Relaxed structures: Imma BaAg2(011) on Fm-3m PtIn2(110)

3 cells of BaAg2(011) on 3 of PtIn2(110), with [11-1] along [001]; the film is strained by +2.4% and −1.6% in the plane and −0.4% along its normal. The learned potential PET-MAD placed the film on the substrate, for up to three pairs of terminations. DFT then relaxed up to 6 Å on each side of the interface, with the rest of the substrate held and the rest of the film rigid, and the same atoms of each slab alone.

The strained slab of Imma BaAg2(011) alone (24 Ag and 12 Ba atoms), relaxed in r2SCAN+rVV10:
36
Lattice="0 6.3868 0 -13.5483 0 0 0 0 22.4" pbc="T T F"
Ba -4.394 0.325 6.593
Ba -8.91 2.454 6.593
Ba -13.426 4.583 6.593
Ag -1.223 1.373 7.023
Ag -5.739 3.502 7.023
Ag -10.255 5.631 7.023
Ag -12.062 1.298 7.643
Ag -3.03 3.426 7.643
Ag -7.546 5.555 7.643
Ag -6.576 1.515 8.931
Ag -11.092 3.644 8.931
Ag -2.06 5.772 8.931
Ag -3.891 1.4 9.921
Ag -8.407 3.529 9.921
Ag -12.923 5.658 9.921
Ba -9.745 0.349 10.04
Ba -0.713 2.478 10.04
Ba -5.229 4.607 10.04
Ba -6.516 1.595 12.361
Ba -11.032 3.724 12.361
Ba -2 5.852 12.361
Ag -12.362 0.554 12.489
Ag -3.33 2.683 12.489
Ag -7.846 4.812 12.489
Ag -9.675 0.439 13.463
Ag -0.643 2.568 13.463
Ag -5.159 4.697 13.463
Ag -4.189 0.657 14.753
Ag -8.705 2.786 14.753
Ag -13.221 4.915 14.753
Ag -1.48 0.583 15.377
Ag -5.996 2.712 15.377
Ag -10.512 4.841 15.377
Ba -11.861 1.625 15.807
Ba -2.828 3.753 15.807
Ba -7.344 5.882 15.807
